Relaxed structures: Nb6FeRh

One point defect at a time was put into Nb6FeRh: Fe vacancy; Fe-on-Rh antisite; Nb-on-Rh antisite. The perfect cell has 32 atoms. Its lattice was held, and the atoms relaxed.

A neutral Fe vacancy in Nb6FeRh (Pm-3), 32-atom cell, relaxed in r2SCAN:
{"group": "Im-3", "cell": {"a": 10.207}, "sites": [["Fe", "6b", 0, 0, 0.5], ["Nb", "24g", 0, 0.2512, 0.3755], ["Nb", "24g", 0, 0.2557, 0.124], ["Rh", "8c", 0.25, 0.25, 0.25]]}

A neutral Fe vacancy in Nb6FeRh (Pm-3), 32-atom cell, relaxed in PBEsol:
{"group": "Im-3", "cell": {"a": 10.132}, "sites": [["Fe", "6b", 0, 0, 0.5], ["Nb", "24g", 0, 0.2511, 0.3758], ["Nb", "24g", 0, 0.2547, 0.1241], ["Rh", "8c", 0.25, 0.25, 0.25]]}

A neutral Fe vacancy in Nb6FeRh (Pm-3), 32-atom cell, relaxed in r2SCAN+rVV10:
{"group": "Im-3", "cell": {"a": 10.182}, "sites": [["Fe", "6b", 0, 0, 0.5], ["Nb", "24g", 0, 0.2512, 0.3756], ["Nb", "24g", 0, 0.2553, 0.124], ["Rh", "8c", 0.25, 0.25, 0.25]]}

A neutral Fe-on-Rh antisite in Nb6FeRh (Pm-3), 32-atom cell, relaxed in r2SCAN:
{"group": "Im-3", "cell": {"a": 10.207}, "sites": [["Fe", "2a", 0, 0, 0], ["Fe", "8c", 0.25, 0.25, 0.25], ["Nb", "24g", 0, 0.1259, 0.2467], ["Nb", "24g", 0, 0.3738, 0.2503], ["Rh", "6b", 0, 0, 0.5]]}

A neutral Fe-on-Rh antisite in Nb6FeRh (Pm-3), 32-atom cell, relaxed in PBEsol:
{"group": "Im-3", "cell": {"a": 10.132}, "sites": [["Fe", "2a", 0, 0, 0], ["Fe", "8c", 0.25, 0.25, 0.25], ["Nb", "24g", 0, 0.1258, 0.2468], ["Nb", "24g", 0, 0.3737, 0.2504], ["Rh", "6b", 0, 0, 0.5]]}

A neutral Fe-on-Rh antisite in Nb6FeRh (Pm-3), 32-atom cell, relaxed in r2SCAN+rVV10:
{"group": "Im-3", "cell": {"a": 10.182}, "sites": [["Fe", "2a", 0, 0, 0], ["Fe", "8c", 0.25, 0.25, 0.25], ["Nb", "24g", 0, 0.1259, 0.2467], ["Nb", "24g", 0, 0.3738, 0.2503], ["Rh", "6b", 0, 0, 0.5]]}

A neutral Nb-on-Rh antisite in Nb6FeRh (Pm-3), 32-atom cell, relaxed in r2SCAN:
{"group": "Im-3", "cell": {"a": 10.207}, "sites": [["Fe", "8c", 0.25, 0.25, 0.25], ["Nb", "2a", 0, 0, 0], ["Nb", "24g", 0, 0.1281, 0.2515], ["Nb", "24g", 0, 0.3746, 0.2506], ["Rh", "6b", 0, 0, 0.5]]}

A neutral Nb-on-Rh antisite in Nb6FeRh (Pm-3), 32-atom cell, relaxed in PBEsol:
{"group": "Im-3", "cell": {"a": 10.132}, "sites": [["Fe", "8c", 0.25, 0.25, 0.25], ["Nb", "2a", 0, 0, 0], ["Nb", "24g", 0, 0.1277, 0.2518], ["Nb", "24g", 0, 0.3742, 0.2506], ["Rh", "6b", 0, 0, 0.5]]}

A neutral Nb-on-Rh antisite in Nb6FeRh (Pm-3), 32-atom cell, relaxed in r2SCAN+rVV10:
{"group": "Im-3", "cell": {"a": 10.182}, "sites": [["Fe", "8c", 0.25, 0.25, 0.25], ["Nb", "2a", 0, 0, 0], ["Nb", "24g", 0, 0.1281, 0.2516], ["Nb", "24g", 0, 0.3745, 0.2505], ["Rh", "6b", 0, 0, 0.5]]}
